Relaxed structures: R-3c AlF3(10-14) on Pbam PbZrO3(100)

3 cells of AlF3(10-14) on 1 of PbZrO3(100), with [3-2-1-1] along [001]; the film is strained by +0.1% and −3.1% in the plane and −0.1% along its normal. The learned potential PET-MAD placed the film on the substrate, for up to three pairs of terminations. DFT then relaxed up to 6 Å on each side of the interface, with the rest of the substrate held and the rest of the film rigid, and the same atoms of each slab alone.

The interface (48 Al, 144 F, 84 O, 28 Pb and 28 Zr atoms), relaxed in r2SCAN+rVV10:
332
Lattice="8.193 0 0 0 11.8044 0 0 0 56" pbc="T T F"
O 0.012 1.425 6.667
O 4.096 1.377 6.73
Zr 2.069 1.296 7.282
Zr 6.126 1.264 7.27
Pb 8.155 4.048 7.425
Pb 4.178 4.566 7.485
Pb 8.129 7.485 8.131
O 6.296 2.93 8.248
O 1.898 2.95 8.294
O 5.843 5.673 8.447
O 2.515 5.718 8.468
O 2.061 11.709 8.558
O 6.102 11.785 8.645
O 6.601 8.797 8.751
O 1.728 8.575 8.976
O 0.02 4.567 9.645
Pb 3.655 7.378 9.618
O 4.118 3.993 9.865
Zr 6.157 10.19 10.031
Zr 2.071 4.438 10.091
Zr 6.132 4.52 10.118
Zr 1.995 10.26 10.051
O 4.073 9.98 10.205
Pb 4.146 1.39 10.407
Pb 8.167 1.464 10.366
O 8.188 10.736 10.477
O 6.383 2.796 11.311
O 1.809 2.853 11.363
O 2.296 5.982 11.405
O 2.432 0.032 11.52
O 5.747 0.02 11.537
O 5.976 5.851 11.577
O 1.865 9.049 11.813
O 6.354 9.026 11.779
O 0 1.11 12.704
Pb 4.096 10.354 12.717
O 4.096 1.858 12.847
Pb 0 10.284 12.759
Zr 2.051 7.371 12.948
Zr 6.142 7.371 12.948
Zr 2.051 1.469 13.048
Zr 6.142 1.469 13.048
O 4.096 7.76 13.15
Pb 0 4.382 13.237
Pb 4.096 4.452 13.28
O 0 7.013 13.292
O 1.786 3.086 14.287
O 6.407 3.086 14.287
O 2.232 0 14.468
O 5.961 0 14.468
O 2.439 5.902 14.468
O 5.754 5.902 14.468
O 1.786 8.718 14.65
O 6.407 8.718 14.65
O 0 4.792 15.644
Pb 0 7.422 15.7
Pb 4.096 7.352 15.657
O 4.096 4.045 15.787
Zr 2.051 10.335 15.888
Zr 6.142 10.335 15.888
Zr 2.051 4.433 15.988
Zr 6.142 4.433 15.988
O 4.096 9.947 16.09
Pb 0 1.52 16.177
Pb 4.096 1.45 16.22
O 0 10.694 16.233
O 1.786 2.816 17.227
O 6.407 2.816 17.227
O 2.439 0 17.409
O 5.754 0 17.409
O 2.232 5.902 17.409
O 5.961 5.902 17.409
O 1.786 8.989 17.59
O 6.407 8.989 17.59
O 0 1.11 18.584
Pb 0 10.284 18.64
Pb 4.096 10.354 18.597
O 4.096 1.858 18.727
Zr 2.051 7.371 18.829
Zr 6.142 7.371 18.829
Zr 2.051 1.469 18.929
Zr 6.142 1.469 18.929
O 4.096 7.76 19.03
Pb 0 4.382 19.117
Pb 4.096 4.452 19.16
O 0 7.013 19.173
O 1.786 3.086 20.167
O 6.407 3.086 20.167
O 2.232 0 20.349
O 5.961 0 20.349
O 2.439 5.902 20.349
O 5.754 5.902 20.349
O 1.786 8.718 20.53
O 6.407 8.718 20.53
O 0 4.792 21.525
Pb 4.096 7.352 21.537
Pb 0 7.422 21.58
O 4.096 4.045 21.667
Zr 2.051 10.335 21.769
Zr 6.142 10.335 21.769
Zr 2.051 4.433 21.869
Zr 6.142 4.433 21.869
O 4.096 9.947 21.971
Pb 0.005 1.529 22.058
Pb 4.137 1.475 22.146
O 8.188 10.64 22.112
O 1.817 2.812 23.099
O 6.333 2.762 23.059
O 2.228 5.963 23.213
O 2.449 11.786 23.273
O 5.777 11.755 23.323
O 5.902 5.807 23.43
O 1.85 9.042 23.506
O 6.301 8.971 23.457
O 0.009 1.067 24.365
Pb 4.061 10.37 24.386
Pb 0.003 10.291 24.475
O 4.133 1.757 24.635
Zr 2.066 7.328 24.618
Zr 6.127 7.381 24.723
Zr 6.215 1.441 24.831
Zr 2.053 1.565 24.792
O 8.178 7.346 24.982
O 4.054 7.795 24.958
Pb 4.602 4.359 25.239
O 6.369 3.116 25.935
O 2.046 11.735 26.147
O 1.652 2.866 26.189
Pb 0.132 4.325 26.197
O 5.676 6.111 26.341
O 2.14 6.202 26.364
O 6.268 11.801 26.364
O 6.325 8.96 26.473
O 1.895 8.905 26.596
Pb 3.959 7.23 27.275
Pb 0.223 7.399 27.277
Zr 2.131 10.566 27.593
Zr 6.271 10.442 27.692
O 4.235 10.663 28.461
O 0.239 10.183 28.557
F 3.736 4.864 28.841
F 0.129 4.112 28.861
F 5.873 8.215 28.991
F 6.668 0.335 29.204
F 2.309 0.404 29.171
F 1.193 7.922 29.575
Al 3.622 11.402 30.029
F 4.6 1.144 30.148
Al 0.724 9.49 30.187
F 2.465 9.978 30.173
F 7.939 2.149 30.263
Al 0.783 3.604 30.322
F 5.232 6.167 30.308
Al 6.305 1.487 30.395
F 1.84 5.035 30.393
Al 3.535 5.557 30.35
Al 6.279 7.582 30.499
F 7.276 9.002 30.674
F 2.022 2.634 31.133
F 5.825 3.04 31.17
F 7.501 6.535 31.2
F 3.094 7.031 31.219
F 4.77 10.5 31.189
F 0.35 10.987 31.232
F 2.85 0.27 31.679
F 3.888 4.531 31.727
F 8.173 4.191 31.773
F 6.54 0.627 31.879
F 5.384 8.106 31.887
F 1.131 8.636 31.89
F 0.647 1.185 32.714
Al 2.354 1.658 32.679
F 4.035 2.236 32.726
Al 5.081 3.658 32.744
F 6.098 5.117 32.728
F 1.281 6.188 32.746
Al 7.797 5.652 32.77
Al 2.303 7.669 32.753
F 3.353 9.105 32.796
Al 5.03 9.64 32.777
F 6.736 10.115 32.838
Al 7.832 11.514 32.769
F 6.281 2.759 33.717
F 1.872 3.139 33.7
F 3.526 6.704 33.723
F 7.32 7.102 33.712
F 0.838 10.63 33.745
F 4.616 11.079 33.732
F 2.647 0.761 34.23
F 4.3 4.303 34.236
F 7.061 0.369 34.279
F 8.092 4.701 34.261
F 1.569 8.21 34.309
F 5.351 8.655 34.286
F 4.883 1.285 35.236
Al 6.571 1.814 35.242
F 0.069 2.34 35.246
Al 1.109 3.781 35.242
F 2.152 5.219 35.236
Al 3.84 5.749 35.242
F 5.531 6.275 35.246
Al 6.571 7.715 35.242
F 7.614 9.154 35.236
Al 1.109 9.684 35.242
F 2.8 10.21 35.246
Al 3.84 11.65 35.242
F 2.295 2.859 36.237
F 6.109 3.251 36.234
F 7.757 6.794 36.237
F 3.378 7.186 36.234
F 5.026 10.729 36.237
F 0.647 11.121 36.234
F 3.047 0.458 36.74
F 6.864 0.847 36.737
F 0.316 4.393 36.74
F 4.133 4.782 36.737
F 5.778 8.328 36.74
F 1.402 8.717 36.737
F 0.899 1.366 37.729
Al 2.587 1.895 37.734
F 4.277 2.421 37.738
Al 5.318 3.862 37.734
F 6.361 5.3 37.729
Al 8.049 5.83 37.734
F 1.546 6.356 37.738
Al 2.587 7.796 37.734
F 3.63 9.235 37.729
Al 5.318 9.765 37.734
F 7.008 10.291 37.738
Al 8.049 11.731 37.734
F 6.504 2.94 38.729
F 2.125 3.332 38.727
F 3.773 6.875 38.729
F 7.587 7.267 38.727
F 1.042 10.81 38.729
F 4.856 11.202 38.727
F 7.256 0.539 39.232
F 2.88 0.928 39.23
F 4.525 4.474 39.232
F 0.149 4.863 39.23
F 1.794 8.409 39.232
F 5.611 8.798 39.23
Al 4.065 0.008 40.227
F 5.108 1.447 40.221
Al 6.796 1.976 40.226
F 0.294 2.502 40.23
Al 1.334 3.943 40.227
F 2.377 5.381 40.221
Al 4.065 5.911 40.226
F 5.755 6.437 40.23
Al 6.796 7.878 40.227
F 7.839 9.316 40.221
Al 1.334 9.846 40.226
F 3.025 10.372 40.23
F 2.52 3.021 41.222
F 6.334 3.413 41.219
F 7.982 6.956 41.222
F 3.603 7.348 41.219
F 5.251 10.891 41.222
F 0.872 11.283 41.219
F 3.272 0.621 41.725
F 7.089 1.009 41.722
F 0.542 4.555 41.725
F 4.358 4.944 41.722
F 6.003 8.49 41.725
F 1.627 8.879 41.722
Al 0.081 0.089 42.719
F 1.124 1.528 42.714
Al 2.812 2.057 42.719
F 4.503 2.583 42.723
Al 5.543 4.024 42.719
F 6.586 5.463 42.714
Al 0.081 5.992 42.719
F 1.772 6.518 42.723
Al 2.812 7.959 42.719
F 3.855 9.397 42.714
Al 5.543 9.927 42.719
F 7.234 10.453 42.723
F 6.75 3.057 43.654
F 2.352 3.515 43.71
F 4.019 6.992 43.654
F 7.814 7.45 43.71
F 1.288 10.926 43.654
F 5.083 11.384 43.71
F 3.098 1.099 44.234
F 0.367 5.033 44.234
F 5.829 8.968 44.234
F 7.514 0.666 44.254
F 4.783 4.6 44.254
F 2.052 8.535 44.254
Al 4.303 0.212 45.224
F 5.339 1.654 45.204
Al 7.053 2.136 45.201
F 0.55 2.7 45.212
Al 1.572 4.147 45.224
F 2.608 5.589 45.204
Al 4.322 6.071 45.201
F 6.012 6.635 45.212
Al 7.034 8.082 45.224
F 8.07 9.524 45.204
Al 1.591 10.005 45.201
F 3.281 10.57 45.212
F 6.673 3.648 46.098
F 3.942 7.582 46.098
F 1.211 11.517 46.098
F 2.781 3.301 46.233
F 0.05 7.236 46.233
F 5.512 11.171 46.233
F 3.542 0.823 46.769
F 7.342 1.224 46.758
F 0.811 4.758 46.769
F 4.611 5.158 46.758
F 6.273 8.693 46.769
F 1.88 9.093 46.758
Al 0.447 0.278 47.598
F 1.344 1.82 47.56
F 4.768 2.849 47.583
Al 5.909 4.213 47.598
F 6.806 5.755 47.56
F 2.037 6.784 47.583
Al 3.178 8.148 47.598
F 4.075 9.69 47.56
F 7.499 10.719 47.583
Al 3.063 2.295 47.682
Al 0.332 6.23 47.682
Al 5.794 10.164 47.682
F 6.77 3.644 48.898
F 4.039 7.579 48.898
F 1.308 11.514 48.898
F 2.953 2.699 49.27
F 0.222 6.633 49.27
F 5.684 10.568 49.27

The strained slab of R-3c AlF3(10-14) alone (48 Al and 144 F atoms), relaxed in r2SCAN+rVV10:
192
Lattice="8.193 0 0 0 11.8044 0 0 0 33.6" pbc="T T F"
F 5.531 7.91 6.712
F 2.638 0.161 6.822
F 6.491 0.614 6.756
F 8.138 4.039 6.792
F 3.813 4.486 6.808
F 1.075 8.343 6.861
Al 6.271 1.468 8.148
Al 6.214 7.475 8.142
F 4.539 1.03 8.206
F 7.96 2.034 8.22
Al 0.726 3.541 8.155
F 1.814 4.955 8.187
Al 3.546 5.391 8.159
F 5.221 5.989 8.231
F 7.27 8.918 8.203
Al 0.816 9.312 8.171
F 2.488 9.919 8.196
Al 3.441 11.434 8.162
F 1.998 2.579 9.009
F 5.787 2.987 9.007
F 7.469 6.518 9.012
F 3.047 6.918 9.005
F 4.718 10.456 8.996
F 0.336 10.851 9.009
F 2.676 0.189 9.649
F 6.539 0.515 9.618
F 8.154 4.13 9.637
F 3.808 4.458 9.641
F 5.411 8.08 9.601
F 1.075 8.399 9.658
F 0.592 1.116 10.584
Al 2.28 1.664 10.574
F 3.985 2.154 10.595
Al 5.047 3.581 10.572
F 6.061 5.043 10.578
Al 7.749 5.595 10.575
F 1.262 6.084 10.6
Al 2.32 7.516 10.578
F 3.325 8.986 10.581
Al 5.012 9.536 10.56
F 6.716 10.026 10.588
Al 7.778 11.453 10.568
F 6.246 2.668 11.539
F 1.833 3.108 11.54
F 3.525 6.602 11.538
F 7.295 7.038 11.54
F 0.786 10.539 11.54
F 4.564 10.976 11.538
F 6.996 0.279 12.087
F 2.591 0.706 12.092
F 4.276 4.206 12.095
F 8.054 4.639 12.094
F 1.544 8.145 12.097
F 5.33 8.569 12.072
F 4.847 1.208 13.056
Al 6.535 1.738 13.061
F 0.033 2.264 13.065
Al 1.073 3.704 13.062
F 2.116 5.143 13.056
Al 3.804 5.673 13.061
F 5.495 6.198 13.065
Al 6.535 7.639 13.062
F 7.578 9.078 13.056
Al 1.073 9.607 13.061
F 2.764 10.133 13.065
Al 3.804 11.574 13.062
F 2.26 2.783 14.056
F 6.073 3.175 14.054
F 7.722 6.718 14.056
F 3.342 7.109 14.054
F 4.991 10.652 14.056
F 0.611 11.044 14.054
F 3.012 0.382 14.56
F 6.829 0.771 14.557
F 0.281 4.317 14.56
F 4.098 4.705 14.557
F 5.743 8.252 14.56
F 1.367 8.64 14.557
F 0.863 1.289 15.549
F 6.325 5.224 15.549
F 3.594 9.159 15.549
Al 2.551 1.819 15.554
F 4.242 2.345 15.558
Al 5.282 3.785 15.554
Al 8.014 5.754 15.554
F 1.511 6.279 15.558
Al 2.551 7.72 15.554
Al 5.282 9.688 15.554
F 6.973 10.214 15.558
Al 8.013 11.655 15.554
F 6.469 2.864 16.549
F 2.089 3.256 16.546
F 3.738 6.799 16.549
F 7.551 7.19 16.546
F 1.007 10.733 16.549
F 4.82 11.125 16.546
F 2.845 0.852 17.049
F 0.114 4.787 17.049
F 5.576 8.721 17.049
F 7.221 0.463 17.052
F 4.49 4.398 17.052
F 1.759 8.333 17.052
F 5.072 1.37 18.041
Al 6.761 1.9 18.046
Al 1.298 3.866 18.047
F 2.341 5.305 18.041
Al 4.029 5.835 18.046
Al 6.76 7.801 18.047
F 7.803 9.24 18.041
Al 1.298 9.769 18.046
Al 4.029 11.736 18.047
F 0.258 2.426 18.05
F 5.72 6.361 18.05
F 2.989 10.295 18.05
F 2.485 2.945 19.041
F 6.298 3.337 19.039
F 7.947 6.88 19.041
F 3.567 7.271 19.039
F 5.216 10.815 19.041
F 0.836 11.206 19.039
F 3.237 0.544 19.544
F 7.054 0.933 19.542
F 0.506 4.479 19.544
F 4.323 4.867 19.542
F 5.968 8.414 19.544
F 1.592 8.802 19.542
Al 0.045 0.012 20.539
F 1.088 1.451 20.533
Al 2.776 1.981 20.539
F 4.467 2.507 20.543
Al 5.507 3.947 20.539
F 6.55 5.386 20.533
Al 0.045 5.916 20.539
F 1.736 6.442 20.543
Al 2.776 7.882 20.539
F 3.819 9.321 20.533
Al 5.508 9.851 20.539
F 7.198 10.376 20.543
F 6.715 2.98 21.474
F 2.317 3.438 21.53
F 3.984 6.915 21.474
F 7.779 7.373 21.53
F 1.253 10.85 21.474
F 5.048 11.308 21.53
F 7.478 0.589 22.074
F 3.062 1.022 22.054
F 4.747 4.524 22.074
F 0.331 4.957 22.054
F 2.016 8.459 22.074
F 5.793 8.892 22.054
Al 4.268 0.136 23.044
F 5.303 1.578 23.023
Al 7.017 2.059 23.021
F 0.514 2.624 23.032
Al 1.537 4.071 23.044
F 2.572 5.513 23.023
Al 4.286 5.994 23.021
F 5.976 6.559 23.032
Al 6.999 8.005 23.044
F 8.034 9.447 23.023
Al 1.555 9.929 23.021
F 3.245 10.493 23.032
F 6.638 3.571 23.918
F 3.907 7.506 23.918
F 1.176 11.441 23.918
F 2.745 3.225 24.053
F 0.014 7.16 24.053
F 5.476 11.095 24.053
F 3.506 0.746 24.589
F 7.307 1.147 24.577
F 0.775 4.681 24.589
F 4.576 5.082 24.577
F 6.237 8.616 24.589
F 1.845 9.017 24.577
Al 0.412 0.202 25.418
F 1.308 1.743 25.38
F 4.733 2.773 25.403
Al 5.874 4.136 25.418
F 6.77 5.678 25.38
F 2.002 6.708 25.403
Al 3.143 8.071 25.418
F 4.039 9.613 25.38
F 7.464 10.643 25.403
Al 3.027 2.218 25.501
Al 0.296 6.153 25.501
Al 5.758 10.088 25.501
F 6.735 3.567 26.718
F 4.003 7.502 26.718
F 1.272 11.437 26.718
F 2.918 2.622 27.09
F 0.187 6.557 27.09
F 5.649 10.492 27.09
